Relaxed structures: Cmcm YGe(111) on P-3m1 CaZn2P2(0001)

3 cells of YGe(111) on 7 of CaZn2P2(0001), with [11-2] along [1-100]; the film is strained by +1.4% and −0.7% in the plane and +0.1% along its normal. The learned potential PET-MAD placed the film on the substrate, for up to three pairs of terminations. DFT then relaxed up to 6 Å on each side of the interface, with the rest of the substrate held and the rest of the film rigid, and the same atoms of each slab alone.

The interface (28 Ca, 30 Ge, 56 P, 30 Y and 56 Zn atoms), relaxed in r2SCAN+rVV10:
200
Lattice="0 6.9347 0 -14.013 -3.4673 0 0 0 53.76" pbc="T T F"
Zn -12.013 -2.311 7.277
Zn -10.011 1.157 7.277
Zn -6.007 1.157 7.277
Zn -2.003 1.157 7.277
Zn -8.009 4.624 7.277
Zn -4.005 4.624 7.277
Zn -0.002 4.624 7.277
P -10.012 -1.156 7.633
P -6.008 -1.156 7.633
P -12.014 2.312 7.633
P -8.01 2.312 7.633
P -4.006 2.312 7.633
P -0.003 2.312 7.633
P -2.005 5.779 7.633
Ca -12.012 0 9.545
Ca -8.008 0 9.545
Ca -4.005 0 9.545
Ca -0.001 0 9.545
Ca -10.01 3.467 9.545
Ca -6.006 3.467 9.545
Ca -2.003 3.467 9.545
P -12.011 -2.312 11.316
P -10.01 1.155 11.316
P -6.006 1.155 11.316
P -2.002 1.155 11.316
P -8.008 4.622 11.316
P -4.004 4.622 11.316
P 0 4.622 11.316
Zn -10.009 -1.156 12.012
Zn -6.006 -1.156 12.012
Zn -12.011 2.312 12.012
Zn -8.007 2.312 12.012
Zn -4.004 2.312 12.012
Zn 0 2.312 12.012
Zn -2.002 5.779 12.012
Zn -12.011 -2.311 13.82
Zn -10.009 1.156 13.82
Zn -6.006 1.156 13.82
Zn -2.002 1.156 13.82
Zn -8.007 4.623 13.82
Zn -4.004 4.623 13.82
Zn 0 4.623 13.82
P -10.009 -1.156 14.525
P -6.006 -1.156 14.525
P -12.011 2.312 14.525
P -8.007 2.312 14.525
P -4.004 2.312 14.525
P 0 2.312 14.525
P -2.002 5.779 14.525
Ca -12.011 0 16.311
Ca -8.007 0 16.311
Ca -4.004 0 16.311
Ca 0 0 16.311
Ca -10.009 3.467 16.311
Ca -6.006 3.467 16.311
Ca -2.002 3.467 16.311
P -12.011 -2.311 18.098
P -10.009 1.156 18.098
P -6.006 1.156 18.098
P -2.002 1.156 18.098
P -8.007 4.623 18.098
P -4.004 4.623 18.098
P 0 4.623 18.098
Zn -10.009 -1.156 18.802
Zn -6.006 -1.156 18.802
Zn -12.011 2.312 18.802
Zn -8.007 2.312 18.802
Zn -4.004 2.312 18.802
Zn 0 2.312 18.802
Zn -2.002 5.779 18.802
Zn -12.011 -2.311 20.61
Zn -10.009 1.156 20.61
Zn -6.006 1.156 20.61
Zn -2.002 1.156 20.61
Zn -8.007 4.623 20.61
Zn -4.004 4.623 20.61
Zn 0 4.623 20.61
P -10.009 -1.156 21.315
P -6.006 -1.156 21.315
P -12.011 2.312 21.315
P -8.007 2.312 21.315
P -4.004 2.312 21.315
P 0 2.312 21.315
P -2.002 5.779 21.315
Ca -12.011 0 23.101
Ca -8.007 0 23.101
Ca -4.004 0 23.101
Ca 0 0 23.101
Ca -10.009 3.467 23.101
Ca -6.006 3.467 23.101
Ca -2.002 3.467 23.101
P -12.011 -2.311 24.888
P -10.009 1.156 24.888
P -6.006 1.156 24.888
P -2.002 1.156 24.888
P -8.007 4.623 24.888
P -4.004 4.623 24.888
P 0 4.623 24.888
Zn -10.009 -1.156 25.592
Zn -6.006 -1.156 25.592
Zn -12.011 2.312 25.592
Zn -8.007 2.312 25.592
Zn -4.004 2.312 25.592
Zn 0 2.312 25.592
Zn -2.002 5.779 25.592
Zn -12.011 -2.311 27.4
Zn -10.009 1.156 27.4
Zn -6.006 1.156 27.4
Zn -2.002 1.156 27.4
Zn -8.007 4.623 27.4
Zn -4.004 4.623 27.4
Zn 0 4.623 27.4
P -9.998 -1.153 28.1
P -6.011 -1.145 28.122
P -12.008 2.312 28.076
P -8 2.304 28.116
P -4.007 2.317 28.112
P -0.014 2.314 28.091
P -2.013 5.774 28.109
Ca -12.031 0.02 29.827
Ca -0.023 6.906 29.85
Ca -8.028 0.01 29.924
Ca -3.987 0.026 29.9
Ca -9.977 3.454 29.861
Ca -6.038 3.497 29.902
Ca -2.009 3.478 29.914
P -12.018 -2.365 31.326
P -10.085 1.143 31.744
P -4.13 4.644 31.696
P -14.005 1.177 31.828
P -1.88 1.169 31.801
P -5.867 1.304 31.796
P -8.077 4.677 31.967
Zn -10.237 -1.215 32.327
Zn -13.789 -1.135 32.289
Zn -8.039 2.298 32.349
Zn -2.076 5.719 32.32
Zn -6.116 -0.891 32.368
Zn -12.056 2.465 32.431
Zn -3.791 2.402 32.477
Ge -12.219 -1.345 34.412
Y -5.619 4.108 34.358
Y -10.221 0.839 34.542
Y -1.032 0.777 34.533
Ge -2.887 5.499 34.629
Ge -7.625 2.032 34.721
Y -0.097 4.341 34.841
Y -4.839 0.771 35.016
Y -9.379 4.319 34.984
Ge -12.122 3.075 35.122
Ge -7.454 -0.468 35.219
Ge -2.865 3.023 35.178
Ge -4.681 3.306 37.137
Ge -9.366 -0.206 37.194
Ge -0.037 6.8 37.179
Y -12.056 -1.425 37.312
Y -7.385 2.018 37.425
Y -2.695 5.522 37.387
Y -6.481 -1.387 37.927
Y -11.175 2.102 37.922
Y -1.808 2.111 37.902
Ge -13.862 0.83 38.012
Ge -4.505 0.82 38.049
Ge -9.187 4.285 38.061
Ge -11.065 -2.377 39.952
Ge -6.394 1.09 39.952
Ge -1.723 4.558 39.952
Y -9.063 -0.195 40.103
Y -13.734 3.272 40.103
Y -4.392 3.272 40.103
Y -12.827 -0.108 40.73
Y -3.485 -0.108 40.73
Y -8.156 3.359 40.73
Ge -6.154 -1.395 40.882
Ge -10.825 2.072 40.882
Ge -1.483 2.072 40.882
Ge -8.061 -1.099 42.756
Ge -12.732 2.368 42.756
Ge -3.39 2.368 42.756
Y -10.74 -2.389 42.91
Y -6.069 1.078 42.91
Y -1.398 4.545 42.91
Y -9.832 1.158 43.516
Y -0.49 1.158 43.516
Y -5.161 4.625 43.516
Ge -12.527 -0.113 43.645
Ge -3.185 -0.113 43.645
Ge -7.856 3.354 43.645
Y -7.775 -1.062 45.678
Ge -5.042 0.122 45.691
Y -12.446 2.405 45.678
Y -3.104 2.405 45.678
Ge -9.713 3.589 45.691
Ge -0.371 3.589 45.691
Y -11.63 -1.03 46.242
Y -6.959 2.437 46.242
Y -2.288 5.904 46.242
Ge -9.7 1.129 46.495
Ge -0.359 1.129 46.495
Ge -5.029 4.596 46.495

The strained slab of Cmcm YGe(111) alone (30 Ge and 30 Y atoms), relaxed in r2SCAN+rVV10:
60
Lattice="0 6.9347 0 -14.013 -3.4673 0 0 0 25.6" pbc="T T F"
Ge -12.203 -1.435 6.708
Ge -7.532 2.033 6.708
Ge -2.861 5.5 6.708
Y -10.266 0.758 6.971
Y -0.924 0.758 6.971
Y -5.596 4.225 6.971
Ge -7.52 -0.413 7.476
Ge -12.191 3.054 7.477
Ge -2.849 3.054 7.477
Y -4.786 0.788 7.553
Y -9.457 4.255 7.553
Y -0.115 4.255 7.554
Ge -9.409 -0.147 9.586
Ge -4.738 3.321 9.585
Ge -0.067 6.788 9.586
Y -12.086 -1.439 9.682
Y -7.415 2.028 9.682
Y -2.744 5.495 9.682
Y -6.513 -1.352 10.293
Y -11.184 2.116 10.293
Y -1.842 2.116 10.293
Ge -13.856 0.818 10.463
Ge -4.514 0.818 10.463
Ge -9.185 4.285 10.463
Ge -11.089 -2.36 12.337
Ge -6.418 1.107 12.337
Ge -1.747 4.574 12.337
Y -9.087 -0.178 12.488
Y -13.758 3.289 12.488
Y -4.416 3.289 12.488
Y -12.851 -0.091 13.115
Y -3.509 -0.091 13.115
Y -8.18 3.376 13.115
Ge -6.178 -1.378 13.267
Ge -10.849 2.089 13.267
Ge -1.507 2.089 13.267
Ge -8.085 -1.082 15.14
Ge -12.756 2.385 15.14
Ge -3.414 2.385 15.14
Y -10.764 -2.373 15.295
Y -6.093 1.095 15.295
Y -1.423 4.562 15.295
Y -9.856 1.175 15.901
Y -0.514 1.175 15.901
Y -5.185 4.642 15.901
Ge -12.551 -0.097 16.029
Ge -3.209 -0.097 16.029
Ge -7.88 3.371 16.029
Y -7.799 -1.045 18.063
Ge -5.066 0.139 18.076
Y -12.47 2.422 18.063
Y -3.128 2.422 18.063
Ge -9.737 3.606 18.076
Ge -0.395 3.606 18.076
Y -11.654 -1.014 18.627
Y -6.983 2.454 18.627
Y -2.312 5.921 18.627
Ge -9.725 1.146 18.88
Ge -0.383 1.146 18.88
Ge -5.054 4.613 18.88
